Relaxed structures: amorphous SiO2/HfO2 with an oxide layer of 75% Li and 25% Be

Each slab has the added oxide between SiO2 below and HfO2 above. Learned potentials melted, quenched and relaxed it. DFT then relaxed only its middle, for up to 12 steps.

A slab (Be2Hf24Li6O101Si24), relaxed in r2SCAN:
157
Lattice="10.5 0 0 0 10.5 0 0 0 27" pbc="T T F"
O 1.267 0.123 5.08
O 0.49 7.967 5.185
O 6.557 0.323 5.274
O 2.345 2.781 5.252
O 9.202 10.196 5.321
O 3.813 0.568 5.392
O 9.549 5.747 5.573
Si 2.338 1.19 5.71
O 1.743 5.409 5.737
O 5.148 8.707 5.681
Si 0.176 9.542 5.652
O 7.135 4.186 5.898
Si 5.132 10.328 5.937
O 4.388 4.452 5.965
Si 0.481 6.482 5.97
O 7.004 6.656 5.994
Si 2.765 4.144 6.107
Si 7.849 10.387 6.205
Si 8.097 5.47 6.274
Si 6.256 7.944 6.612
Si 5.749 4.013 6.789
O 7.51 8.94 6.876
O 1.971 1.234 7.293
O 5.652 2.505 7.343
O 0.181 9.492 7.266
O 7.8 0.941 7.467
O 0.517 6.892 7.544
O 5.297 0.058 7.563
O 2.685 3.723 7.678
O 8.501 5.274 7.849
O 5.387 7.601 7.943
Si 6.307 1.23 8.114
O 5.978 4.854 8.179
Si 0.326 8.301 8.335
Si 2.272 2.344 8.423
Si 7.402 4.914 9.016
O 9.523 7.903 9.239
O 0.993 2.886 9.324
Si 5.318 8.546 9.257
O 1.453 8.727 9.345
O 3.448 1.75 9.371
O 3.89 9.126 9.532
O 6.358 1.343 9.694
O 7.636 3.546 9.883
O 10.2 5.322 9.883
O 7.684 6.128 10.071
Si 9.271 6.62 10.197
Si 0.8 4.195 10.325
O 6.44 8.603 10.276
O 2.187 4.991 10.514
Si 2.536 9.11 10.453
Si 6.49 2.655 10.664
O 5.198 3.568 10.752
O 2.285 0.127 11.007
Si 3.348 1.374 10.969
Li 6.57 7.244 11.549
O 2.614 8.064 11.612
O 0.19 3.571 11.723
Hf 3.714 4.535 11.676
O 9.42 7.083 11.729
O 4.668 0.853 11.756
O 2.774 2.622 11.766
O 6.835 2.115 12.198
O 5.015 6.114 12.199
Li 1.262 1.618 12.544
Li 8.808 2.185 12.586
O 10.082 0.915 12.789
Si 5.528 1.399 13.048
Be 2.217 8.003 13.054
Si 10.161 7.008 13.169
Si 0.22 4.066 13.287
O 0.566 5.655 13.263
O 6.046 8.016 13.395
O 0.66 8.293 13.389
O 3.275 4.729 13.513
Si 4.868 6.857 13.64
O 8.342 9.508 13.678
O 5.977 0.109 13.912
O 9.227 3.752 13.865
O 4.721 2.401 14.002
O 3.392 7.552 13.973
O 1.267 3.166 14.135
Si 6.844 9.246 14.118
Hf 10.22 10.187 14.182
O 9.065 6.922 14.312
O 1.662 0.403 14.471
Be 1.079 1.863 15.086
Hf 3.403 3.643 15.105
O 5.063 6.158 15.117
O 10.074 1.563 15.637
O 6.962 8.74 15.703
Hf 8.721 3.361 15.771
O 7.383 1.908 15.887
O 1.865 8.648 15.897
O 2.386 2.108 16.044
O 2.403 5.335 15.978
O 7.689 5.311 16.034
Hf 2.884 0.036 16.128
Hf 3.345 7.174 16.129
Hf 8.513 7.263 16.154
O 4.335 9.058 16.199
O 9.614 9.23 16.265
Li 8.525 0.366 16.529
O 4.862 3.708 16.679
O 10.107 3.933 17
O 4.444 0.913 17.167
Hf 6.048 5.306 17.241
O 10.11 6.84 17.23
Hf 6.108 1.919 17.402
Hf 1.018 5.225 17.488
Hf 0.65 8.671 17.455
Hf 5.866 8.827 17.465
Li 0.622 2.267 17.605
O 4.782 6.946 17.557
Li 3.263 2.328 17.757
O 7.25 7.256 17.845
O 1.795 10.44 17.814
O 7.044 0.071 17.902
O 2.045 7.117 17.927
O 7.148 3.647 17.959
O 2.059 3.663 18.07
O 0.731 1.875 19.576
O 5.978 1.881 19.581
O 0.723 5.379 19.58
O 5.975 5.375 19.566
O 0.724 8.87 19.582
O 5.978 8.871 19.575
O 3.255 1.873 19.775
O 8.504 1.877 19.769
O 3.249 5.375 19.768
O 8.502 5.378 19.779
O 3.252 8.873 19.769
O 8.503 8.879 19.782
Hf 2.14 0.123 20.061
Hf 7.391 0.128 20.065
Hf 2.139 3.624 20.059
Hf 7.388 3.628 20.06
Hf 2.134 7.125 20.063
Hf 7.39 7.127 20.06
Hf 4.723 1.875 21.164
Hf 9.975 1.877 21.158
Hf 4.725 5.374 21.151
Hf 9.973 5.376 21.167
Hf 4.724 8.872 21.157
Hf 9.976 8.876 21.169
O 0.768 0.126 21.531
O 6.017 0.124 21.532
O 0.768 3.628 21.531
O 6.018 3.631 21.532
O 0.767 7.127 21.541
O 6.016 7.121 21.527
O 3.577 0.122 21.588
O 8.828 0.133 21.593
O 3.577 3.626 21.585
O 8.826 3.625 21.588
O 3.576 7.124 21.584
O 8.825 7.127 21.594

A slab (Be2Hf24Li6O101Si24), relaxed in r2SCAN:
157
Lattice="10.5 0 0 0 10.5 0 0 0 28" pbc="T T F"
O 7.506 3.908 5.337
O 5.923 6.235 5.527
O 10.264 2.8 5.614
Si 8.931 3.667 6.123
Si 6.281 4.722 6.098
O 1.143 0.468 6.245
O 4.933 3.802 6.17
O 3.517 6.931 6.156
O 5.306 8.948 6.169
O 2.437 2.69 6.251
O 9.44 5.187 6.433
Si 5.055 7.336 6.392
O 4.754 1.205 6.463
Si 0.943 2.064 6.53
O 1.452 8.335 6.651
Si 3.985 2.627 6.799
O 1.377 5.684 6.976
Si 4.836 10.209 7.127
Si 2.263 7.018 7.159
Si 1.723 9.815 7.23
O 8.547 2.899 7.506
O 6.855 5.044 7.588
O 3.308 9.922 7.555
Si 10.419 5.594 7.654
O 5.298 7.05 7.98
O 0.447 2.175 8.1
O 3.798 2.827 8.404
O 10.167 6.987 8.431
O 5.816 10.239 8.433
Si 6.586 6.3 8.572
O 7.691 7.498 8.637
Si 9.658 3 8.685
O 2.628 7.058 8.739
O 1.031 9.946 8.651
O 10.247 4.505 8.837
Si 9.097 7.609 9.523
O 8.912 2.272 9.9
O 9.547 9.154 9.914
Si 3.906 2.401 9.953
Si 5.259 10.057 10.004
O 6.307 5.735 10.053
Si 0.602 9.717 10.148
Li 8.116 0.348 10.17
O 4.286 0.845 10.23
Si 2.95 7.757 10.17
O 4.3 8.699 10.187
O 2.399 2.637 10.494
O 5.124 3.302 10.53
O 1.641 8.591 10.727
O 0.593 0.628 10.919
O 8.996 6.936 11.02
O 6.51 9.892 10.983
Si 6.179 4.417 11.068
O 3.258 6.492 11.129
Be 8.942 3.212 11.15
Si 1.108 2.142 11.351
O 7.613 3.895 11.491
Li 5.834 7.557 11.506
O 10.449 3.263 11.553
O 5.356 5.135 12.271
Si 3.899 5.899 12.499
Si 8.733 7.346 12.617
O 1.695 2.057 12.835
O 9.261 8.901 12.812
O 7.128 7.379 12.911
Li 7.088 9.509 12.893
O 2.956 4.803 13.202
Li 1.133 4.121 13.252
O 4.425 7.134 13.379
O 9.452 6.352 13.706
O 10.083 0.767 13.779
Be 3.975 4.011 14.111
Si 0.883 1.643 14.187
Si 9.483 9.807 14.207
O 4 2.553 14.503
Hf 6.103 6.507 14.701
O 7.951 10.095 14.721
O 1.947 0.614 14.82
Li 3.385 7.555 14.916
O 0.747 3.057 14.961
O 4.946 4.849 14.991
Si 3.354 1.28 15.294
Si 8.938 6.183 15.3
O 10.324 8.951 15.278
O 4.459 0.15 15.432
Li 6.247 0.745 15.418
O 7.761 5.031 15.369
O 7.936 7.455 15.62
O 5.176 7.763 15.76
O 10.113 5.81 16.365
O 2.449 7.798 16.505
O 2.843 2.206 16.604
O 6.332 2.359 16.591
Hf 4.607 3.646 16.758
Hf 8.218 9.413 16.767
O 9.767 0.259 16.866
Hf 1.031 3.723 16.984
O 2.88 4.832 17.023
O 6.317 10.021 17.042
O 9.604 3.13 17.125
Hf 4.402 9.08 17.127
Hf 0.858 9.134 17.211
O 2.636 10.167 17.181
Hf 7.663 3.923 17.312
O 5.855 4.786 17.635
O 9.366 8.191 17.768
Hf 2.683 6.576 18.155
Hf 6.238 1.155 18.41
O 4.287 7.609 18.436
Hf 2.784 1.181 18.478
Hf 9.669 1.459 18.469
O 1.114 2.413 18.466
O 4.498 2.42 18.501
Hf 9.876 6.412 18.459
O 1.085 7.68 18.63
O 7.812 2.452 18.736
O 0.939 5.092 18.683
O 8.305 5.198 18.734
O 8.065 10.436 18.779
O 0.882 10.423 18.886
O 4.537 10.386 18.856
O 2.779 1.03 20.519
O 6.28 1.034 20.519
O 9.78 1.029 20.52
O 2.778 6.278 20.503
O 6.276 6.282 20.502
O 9.782 6.278 20.506
O 2.779 3.748 20.703
O 9.783 3.748 20.701
O 6.281 3.753 20.706
O 2.778 9.003 20.71
O 6.28 9.007 20.713
O 9.778 9.003 20.71
Hf 1.031 4.865 20.985
Hf 4.529 4.864 20.984
Hf 8.033 4.864 20.982
Hf 1.029 10.117 21.002
Hf 4.529 10.117 21.001
Hf 8.03 10.118 21.003
Hf 2.78 2.28 22.101
Hf 6.281 2.282 22.101
Hf 9.782 2.282 22.1
Hf 2.778 7.524 22.092
Hf 6.278 7.525 22.092
Hf 9.779 7.526 22.093
O 1.032 0.983 22.477
O 4.53 0.983 22.476
O 8.03 0.985 22.478
O 1.029 3.427 22.519
O 4.529 3.425 22.517
O 8.033 3.427 22.515
O 1.032 6.229 22.461
O 4.527 6.227 22.46
O 8.027 6.23 22.456
O 1.027 8.67 22.523
O 4.527 8.669 22.521
O 8.03 8.671 22.525

A slab (Be2Hf24Li6O101Si24), relaxed in r2SCAN:
157
Lattice="10.5 0 0 0 10.5 0 0 0 28" pbc="T T F"
O 0.204 5.249 5.497
O 2.096 7.242 5.63
O 9.776 2.42 5.752
O 7.37 8.236 5.835
O 7.091 1.838 5.898
O 10 7.893 5.853
O 4.869 7.239 5.966
O 8.949 10.359 5.961
Si 0.604 6.722 6.118
Si 10.411 3.842 6.334
Si 8.625 1.405 6.384
Si 8.78 8.806 6.434
O 4.255 3.054 6.502
Si 3.409 7.758 6.475
O 3.461 9.398 6.5
Si 6.324 7.329 6.688
Si 5.748 2.313 6.785
O 1.421 3.504 6.917
O 7.015 5.874 6.877
O 9.135 4.276 7.247
O 5.224 0.851 7.306
Si 2.862 2.906 7.424
Si 3.783 0.12 7.531
O 2.651 1.291 7.493
O 6.499 3.457 7.657
Si 7.624 4.631 7.701
O 0.657 6.54 7.735
O 8.755 1.414 8.027
O 3.221 7.095 7.953
O 8.639 8.682 8.083
O 6.136 8.044 8.152
Si 1.826 6.92 8.777
O 3.176 3.6 8.882
Si 7.291 8.768 9.042
O 3.758 9.966 8.992
O 7.843 4.937 9.265
O 7.026 10.352 9.289
Si 8.024 1.172 9.483
Li 0.631 1.152 9.598
O 1.68 8.299 9.585
O 1.821 5.665 9.765
O 7.091 2.416 9.945
O 0.699 3.119 9.856
Si 2.027 4.06 9.959
Si 2.778 9.382 10.139
O 9.358 1.316 10.436
O 7.823 8.107 10.425
Si 7.446 3.92 10.524
Be 9.871 2.856 10.592
O 1.71 10.483 10.77
O 8.858 3.761 11.348
O 3.736 8.754 11.268
O 2.644 3.922 11.43
O 6.238 4.401 11.472
O 10.1 9.106 11.756
Si 8.588 8.352 11.872
Si 0.85 10.095 12.184
O 0.453 5.282 12.325
Li 0.843 7.222 12.406
Si 1.944 4.776 12.629
O 7.619 9.431 12.598
O 8.862 6.976 12.652
O 2.698 6.23 12.766
Li 9.264 1.728 12.901
Si 3.549 9.142 12.857
O 0.58 0.937 12.985
O 1.873 9.068 12.983
Si 5.927 4.179 13.104
O 4.141 0.062 13.162
Hf 9.206 4.965 13.385
O 5.237 2.778 13.457
O 5.047 5.46 13.629
O 7.383 4.256 13.778
O 4.187 8.011 13.846
O 2.089 3.895 13.923
O 7.891 1.161 14.036
O 9.873 3.181 14.012
Si 3.8 6.413 13.951
Si 7.614 10.051 14.108
Hf 4.982 1.186 14.646
Hf 1.163 2.317 14.67
O 6.181 9.926 14.814
O 8.795 9.242 14.891
O 3.086 1.525 15.145
O 9.434 5.591 15.256
Li 9.257 7.448 15.295
O 3.072 6.228 15.372
O 10.173 1.284 15.646
Li 4.928 8.839 15.731
Hf 8.286 2.304 15.77
O 6.202 2.046 16.186
O 0.348 8.116 16.235
Hf 9.844 10.009 16.438
O 1.73 3.051 16.509
O 7.365 4.307 16.589
O 4.498 10.46 16.733
O 9.593 3.55 16.828
Si 8.803 5.156 16.764
O 1.531 10.324 16.827
Be 1.627 8.835 16.867
O 8.174 0.59 16.968
O 8.323 6.851 17.034
O 4.979 7.428 17.072
Hf 2.914 1.358 17.212
Hf 3.338 6.27 17.299
O 4.317 4.697 17.617
Hf 6.116 0.533 17.884
Hf 5.915 3.661 18.029
O 2.055 7.897 17.98
Hf 0.719 3.738 18.091
O 9.821 5.431 18.114
Hf 6.631 7.271 18.079
O 4.565 1.997 18.21
Hf 10.49 7.349 18.165
O 9.703 9.128 18.315
O 1.846 5.384 18.52
O 6.85 9.171 18.598
O 1.637 2.017 18.71
O 7.13 2.102 18.716
O 6.834 5.418 18.759
Li 9.524 0.246 19.112
O 5.765 0.25 20.284
O 0.517 0.251 20.283
O 0.516 3.749 20.281
O 5.765 3.75 20.286
O 5.766 7.249 20.282
O 0.515 7.255 20.282
O 8.294 0.247 20.483
O 3.045 0.254 20.477
O 8.292 3.746 20.479
O 3.044 3.753 20.479
O 3.043 7.255 20.475
O 8.293 7.251 20.481
Hf 1.93 2.003 20.766
Hf 7.178 1.997 20.769
Hf 1.93 5.505 20.763
Hf 7.179 5.499 20.768
Hf 1.927 9.004 20.764
Hf 7.179 9 20.769
Hf 9.767 0.249 21.871
Hf 4.513 0.251 21.869
Hf 9.767 3.748 21.866
Hf 4.516 3.752 21.871
Hf 4.513 7.253 21.866
Hf 9.766 7.252 21.869
O 0.561 2.003 22.239
O 5.81 2 22.243
O 0.562 5.504 22.236
O 5.812 5.504 22.242
O 0.557 9.004 22.238
O 5.804 9 22.236
O 3.368 2.004 22.295
O 8.62 2 22.296
O 3.37 5.505 22.29
O 8.621 5.499 22.291
O 3.363 9.004 22.294
O 8.615 9 22.302

A slab (Be2Hf24Li6O101Si24), relaxed in r2SCAN:
157
Lattice="10.5 0 0 0 10.5 0 0 0 27" pbc="T T F"
O 7.592 0.254 5.08
O 5.003 0.852 5.07
O 8.409 8.034 5.085
O 10.147 10.115 5.306
O 2.281 0.068 5.356
O 4.732 4.597 5.52
O 7.334 5.437 5.457
O 6.743 2.852 5.625
Si 8.635 9.6 5.607
Si 6.46 1.243 5.74
O 3.147 2.494 5.823
O 2.041 4.934 5.793
Si 3.574 0.929 5.869
O 9.927 5.965 5.89
Si 8.407 6.592 5.916
Si 6.264 4.363 6.075
Si 3.355 4.049 6.208
Si 0.918 10.482 6.254
Si 0.693 5.272 6.661
O 0.814 1.424 6.977
O 8.428 9.501 7.217
O 3.861 0.274 7.344
O 6.341 0.931 7.333
O 0.218 3.897 7.326
O 7.872 6.981 7.408
O 5.873 8.886 7.524
O 0.94 9.397 7.458
O 6.105 4.55 7.707
O 3.555 4.084 7.834
O 1.153 6.205 7.889
Si 7.405 8.448 7.912
Si 5.293 10.36 7.985
Si 0.314 2.493 8.067
O 9.287 2.164 8.46
Si 4.897 4.13 8.748
Si 0.763 9.618 9.071
Si 0.914 6.576 9.447
O 9.797 10.252 9.427
O 5.32 2.755 9.499
O 7.735 8.286 9.498
O 5.14 0.045 9.576
O 0.936 2.894 9.561
Si 8.97 1.139 9.679
O 4.648 5.412 9.668
O 1.126 8.169 9.661
O 1.813 0.14 9.783
O 7.4 1.045 9.873
O 9.854 6.323 9.889
Si 5.866 1.402 10.261
O 2.037 5.854 10.424
Si 8.551 7.234 10.524
Li 4.231 9.144 10.712
Si 3.661 5.861 10.884
O 9.533 1.833 11.038
Si 0.376 2.744 11.113
O 7.477 6.226 11.133
O 4.082 7.336 11.339
Si 1.913 0.34 11.425
Li 7.195 4.509 11.636
O 9.373 8.136 11.586
O 5.622 1.45 11.795
O 1.528 1.876 11.842
O 4.067 4.59 11.896
O 3.403 10.46 11.872
O 10.428 4.046 12.036
Li 6.012 7.182 11.977
O 0.967 9.764 12.155
Li 10.475 6.635 12.278
Be 10.088 9.15 12.452
Be 4.476 0.89 12.687
Li 2.672 8.716 12.784
O 8.101 3.636 13.384
Si 3.805 3.935 13.382
Si 9.585 4.423 13.422
O 3.816 2.3 13.54
O 9.179 5.992 13.534
O 2.433 4.815 13.721
O 6.351 7.615 13.763
O 4.878 10.324 13.919
O 9.754 9.154 13.963
O 0.914 6.928 14.083
O 3.404 7.469 14.112
Li 7.261 6.107 14.21
O 8.978 1.334 14.364
Si 2.35 6.291 14.417
Si 7.833 2.438 14.527
O 4.863 4.522 14.492
O 6.326 1.992 14.631
O 10.314 4.015 14.792
Hf 5.057 8.483 14.811
Hf 9.787 7.519 15.151
Hf 4.629 1.216 15.411
Hf 10.03 0.053 15.461
O 8.117 3.102 16.047
O 2.607 5.901 15.997
O 8.171 6.161 15.993
O 3.45 10.086 16.017
O 0.737 8.952 16.096
O 3.444 2.764 16.249
O 8.691 9.468 16.317
Hf 4.339 4.742 16.411
O 5.92 9.102 16.463
Hf 9.539 4.596 16.555
O 5.31 6.521 16.561
O 0.839 1.091 16.713
O 0.015 6.454 16.768
O 5.824 1.187 17.146
Hf 2.125 9.739 17.361
Hf 1.967 2.553 17.614
O 0.6 4.108 17.646
O 5.829 4.247 17.617
Hf 6.937 6.182 17.638
Hf 7.236 9.764 17.651
Hf 7.024 2.606 17.752
Hf 1.68 6.097 17.786
O 2.619 7.887 18.122
O 8.241 1.019 18.227
O 3.041 4.536 18.162
O 8.271 4.515 18.198
O 2.912 0.928 18.29
O 7.834 7.894 18.256
O 1.711 2.686 19.841
O 1.708 6.19 19.845
O 1.707 9.681 19.841
O 6.96 2.689 19.852
O 6.956 6.192 19.858
O 6.954 9.685 19.854
O 4.24 2.685 20.042
O 9.487 2.687 20.046
O 4.239 6.185 20.039
O 9.485 6.187 20.046
O 4.236 9.683 20.047
O 9.483 9.682 20.05
Hf 3.126 0.933 20.324
Hf 8.375 0.934 20.336
Hf 3.124 4.434 20.324
Hf 8.372 4.435 20.339
Hf 3.121 7.933 20.327
Hf 8.369 7.935 20.34
Hf 0.465 2.683 21.429
Hf 5.71 2.683 21.436
Hf 0.459 6.184 21.432
Hf 5.704 6.184 21.439
Hf 0.463 9.681 21.431
Hf 5.708 9.683 21.439
O 1.758 0.931 21.795
O 7.005 0.936 21.807
O 1.758 4.43 21.798
O 7.004 4.432 21.813
O 1.758 7.936 21.805
O 7.004 7.939 21.819
O 4.563 0.935 21.858
O 9.818 0.935 21.858
O 4.561 4.437 21.855
O 9.817 4.437 21.86
O 4.561 7.931 21.858
O 9.816 7.931 21.863

A slab (Be2Hf24Li6O101Si24), relaxed in r2SCAN:
157
Lattice="10.5 0 0 0 10.5 0 0 0 28" pbc="T T F"
O 1.678 7.81 5.48
O 2.26 10.498 5.713
O 1.025 2.388 5.922
O 9.948 6.637 5.945
O 1.518 5.007 5.978
O 4.038 8.484 6.132
Si 2.509 8.99 6.238
O 7.526 5.428 6.251
Si 1.042 6.544 6.261
Si 2.102 1.363 6.588
O 3.497 2.172 6.578
O 5.216 6.1 6.612
O 5.687 0.768 6.738
O 5.747 3.474 6.652
Si 0.705 3.779 6.697
O 9.637 4.157 6.671
Si 9.001 5.64 6.799
Si 6.244 4.941 7.098
Si 4.938 7.596 7.14
Si 4.978 2.168 7.192
O 6.199 8.6 7.412
O 2.074 9.091 7.79
O 1.365 6.654 7.86
Si 6.011 10.142 7.879
O 1.629 1.094 8.136
O 0.963 3.523 8.299
O 8.922 6.267 8.291
O 7.383 0.137 8.547
O 4.189 7.248 8.508
O 9.574 1.588 8.596
O 6.573 4.87 8.705
O 4.911 2.234 8.835
Si 1.471 7.997 8.786
Si 0.591 2.062 8.94
O 4.709 10.22 8.905
O 10.448 8.305 9.213
Si 8.236 1.189 9.415
O 7.42 2.535 9.597
Li 1.976 4.822 9.648
Si 9.341 7.194 9.578
Si 4.512 1.019 9.891
Si 6.925 3.997 10.026
Si 3.839 7.038 10.057
O 2.342 7.738 10.124
O 3.708 5.46 10.217
O 8.249 8.148 10.279
O 0.711 2.068 10.525
O 3.049 1.108 10.643
O 10.065 6.206 10.664
O 8.526 0.328 10.785
O 5.638 4.037 10.938
O 8.167 4.561 10.854
O 2.655 3.668 11.024
O 5.538 1.05 11.107
O 4.768 7.581 11.249
Si 2.096 2.211 11.38
Si 4.144 4.324 11.519
Si 8.557 9.308 11.455
Si 9.212 5.358 11.771
O 9.91 9.247 12.311
O 10.247 4.352 12.5
O 7.369 8.872 12.507
O 4.339 2.954 12.638
Si 5.239 1.556 12.653
O 4.139 5.444 12.736
O 8.356 6.314 12.735
Si 4.532 7.061 12.81
Li 10.1 0.787 12.934
O 1.494 2.246 12.9
Li 1.759 8.457 12.87
O 4.247 0.464 13.341
O 6.636 1.665 13.359
Si 7.466 7.512 13.407
O 3.435 7.906 13.545
Si 0.486 3.424 13.628
O 5.947 7.021 13.619
O 0.583 7.39 13.875
O 1.198 10.229 14.06
O 8.81 0.234 14.257
Li 4.66 4.252 14.265
Be 7.415 0.881 14.371
O 9.915 2.539 14.396
O 1.406 4.339 14.571
Hf 10.057 9.142 14.569
Hf 2.903 0.531 14.73
O 8.23 7.786 14.812
Hf 0.961 6.216 15.327
Li 3.79 7.934 15.381
O 3.417 2.158 15.774
O 7.23 1.238 15.868
O 5.399 4.129 15.95
O 3.261 9.662 16.04
Hf 9.28 1.611 16.111
O 2.769 6.382 16.091
Li 1.912 3.178 16.236
O 9.859 5.253 16.257
O 10.363 7.803 16.295
Be 4.686 2.836 16.412
O 10.119 10.287 16.386
Hf 8.538 6.745 16.679
O 6.391 9.45 16.941
O 0.324 2.603 17.027
O 6.576 6.513 16.959
O 8.251 3.009 17.409
Hf 6.586 0.811 17.716
Hf 6.346 4.358 17.712
O 5.441 2.522 17.757
Hf 9.952 4.074 18.005
Hf 10.338 9.116 18.022
Hf 3.058 9.616 18.042
Hf 2.941 6.351 18.055
O 4.281 7.919 18.106
O 8.498 8.05 18.149
O 1.65 8.024 18.156
Hf 6.296 8.104 18.234
O 1.243 5.243 18.42
O 8.293 5.338 18.424
O 1.296 0.032 18.505
O 8.35 0.312 18.496
O 4.705 5.333 18.521
O 4.753 0.099 18.552
O 3.021 4.039 20.145
O 6.523 4.039 20.146
O 10.023 4.04 20.148
O 3.022 9.289 20.134
O 6.52 9.291 20.134
O 10.023 9.294 20.133
O 3.021 1.315 20.329
O 6.522 1.316 20.332
O 10.022 1.32 20.33
O 3.022 6.563 20.34
O 6.523 6.563 20.338
O 10.023 6.566 20.328
Hf 1.271 0.201 20.616
Hf 4.771 0.199 20.614
Hf 8.272 0.202 20.615
Hf 1.271 5.448 20.629
Hf 4.772 5.449 20.63
Hf 8.273 5.448 20.63
Hf 3.022 2.781 21.724
Hf 6.522 2.781 21.726
Hf 10.022 2.782 21.728
Hf 3.022 8.037 21.721
Hf 6.523 8.038 21.721
Hf 10.023 8.036 21.715
O 1.272 1.632 22.147
O 4.77 1.632 22.145
O 8.272 1.632 22.149
O 1.273 4.075 22.101
O 4.771 4.074 22.099
O 8.271 4.074 22.102
O 1.271 9.327 22.087
O 4.77 9.328 22.088
O 8.268 9.327 22.084
O 1.267 6.887 22.15
O 4.772 6.888 22.153
O 8.276 6.888 22.15

A slab (Be2Hf24Li6O101Si24), relaxed in r2SCAN:
157
Lattice="10.5 0 0 0 10.5 0 0 0 28" pbc="T T F"
O 0.426 2.668 5.422
O 3.056 2.138 5.544
O 5.72 2.302 5.487
O 8.345 2.953 5.574
O 6.562 4.777 6.052
Si 6.883 3.196 6.182
Si 4.426 1.811 6.335
Si 9.728 3.36 6.282
Si 1.737 2.535 6.377
O 10.031 4.957 6.407
O 4.343 6.039 6.377
O 3.531 8.483 6.455
O 1.696 6.511 6.555
O 4.562 0.267 6.711
Si 3.181 6.99 6.957
O 1.871 3.975 7.146
Si 5.746 5.693 7.101
Si 0.891 5.282 7.247
O 1.403 1.349 7.454
O 6.633 6.939 7.589
Si 4.098 9.515 7.578
O 4.299 2.592 7.758
O 6.863 2.815 7.777
O 9.836 2.84 7.836
O 9.449 0.381 8.311
Si 0.095 1.511 8.409
O 5.412 4.876 8.462
O 5.341 8.984 8.467
Si 5.512 3.273 8.577
O 3.284 7.019 8.591
O 7.892 8.933 8.639
O 2.936 9.624 8.729
O 0.522 5.616 8.786
Si 6.588 8.017 8.793
Si 8.303 10.336 9.3
Si 2.575 8.226 9.511
O 6.947 0.767 9.606
O 0.985 7.967 9.737
O 0.562 1.558 9.971
Si 0.284 6.5 10.099
O 9.141 6.511 10.101
O 5.348 3.201 10.197
Li 2.378 4.721 10.289
O 6.637 7.362 10.26
O 3.341 8.107 10.924
O 8.634 10.326 10.931
Si 7.791 6.464 10.972
O 4.341 5.63 11.137
Si 7.226 0.683 11.244
O 2.255 3.188 11.186
O 7.022 5.025 11.201
O 1.048 5.732 11.239
Si 5.472 4.433 11.264
Si 1.415 1.86 11.363
O 2.317 0.561 11.859
Si 3.95 7.019 11.931
O 7.316 2.079 11.999
O 6.178 10.206 12.024
Li 1.081 4.152 12.31
O 8.31 7.012 12.397
O 5.271 7.691 12.607
O 0.433 2.148 12.698
O 5.329 3.912 12.785
Si 5.498 9.223 13.098
O 2.936 6.754 13.155
Si 2.877 0.436 13.395
O 4.047 9.79 13.52
Hf 7.39 3.344 13.57
O 0.278 6.417 13.593
Si 9.165 6.36 13.618
O 8.67 4.838 13.772
O 3.581 1.817 13.857
Si 1.794 6.116 14.114
O 2.161 4.516 14.261
O 6.612 9.101 14.332
O 1.627 0.115 14.402
O 8.561 2.029 14.363
Hf 4.067 3.568 14.505
Hf 0.018 1.54 14.597
Li 7.767 0.378 14.836
O 8.737 7.381 14.795
O 6.031 3.508 15.098
Li 1.187 8.761 15.141
Si 7.238 7.832 15.196
O 6.256 6.563 15.267
O 9.547 10.407 15.32
O 1.896 6.702 15.591
Be 4.748 6.752 15.658
O 4.231 5.313 15.922
O 0.542 2.67 16.215
O 4.316 8.027 16.346
O 3.507 3.047 16.442
O 7.572 8.457 16.668
O 7.841 3.276 16.762
Hf 2.256 4.879 16.814
Hf 6.324 4.623 16.88
O 0.603 8.851 16.927
Hf 9.268 9.754 17.139
Li 9.357 4.519 17.17
O 7.971 5.728 17.32
O 0.412 5.564 17.424
Li 2.253 9.921 17.39
O 7.379 0.319 17.472
O 4.807 0.479 17.657
Be 6.032 10.144 17.809
O 9.677 0.869 18.217
O 2.182 1.028 18.218
Hf 3.891 2.067 18.174
Hf 0.654 2.279 18.216
O 2.71 6.237 18.172
O 5.671 6.195 18.226
Hf 0.853 7.345 18.225
Hf 4.162 7.631 18.224
Hf 7.841 2.129 18.275
Hf 7.431 7.258 18.343
O 5.891 3.267 18.521
O 2.264 3.604 18.656
O 9.325 8.272 18.7
O 5.932 8.815 18.727
O 9.436 3.384 18.818
O 2.449 8.669 18.778
O 0.634 2.232 20.404
O 4.136 2.232 20.401
O 7.643 2.23 20.404
O 0.633 7.483 20.393
O 4.135 7.484 20.394
O 7.639 7.479 20.396
O 0.631 4.757 20.596
O 4.133 4.756 20.597
O 7.636 4.756 20.596
O 0.633 10.01 20.587
O 4.137 10.01 20.59
O 7.636 10.007 20.585
Hf 2.381 3.643 20.886
Hf 5.884 3.644 20.888
Hf 9.384 3.639 20.891
Hf 2.383 8.896 20.874
Hf 5.885 8.893 20.877
Hf 9.385 8.89 20.873
Hf 0.633 0.975 21.983
Hf 4.136 0.979 21.983
Hf 7.637 0.972 21.983
Hf 0.632 6.231 21.98
Hf 4.132 6.232 21.98
Hf 7.635 6.229 21.982
O 2.381 7.523 22.346
O 2.386 2.269 22.358
O 5.883 2.27 22.357
O 9.385 2.267 22.366
O 2.381 5.082 22.41
O 5.884 5.084 22.41
O 9.382 5.08 22.413
O 5.88 7.524 22.352
O 9.384 7.522 22.352
O 2.384 10.328 22.402
O 5.889 10.328 22.406
O 9.383 10.323 22.404
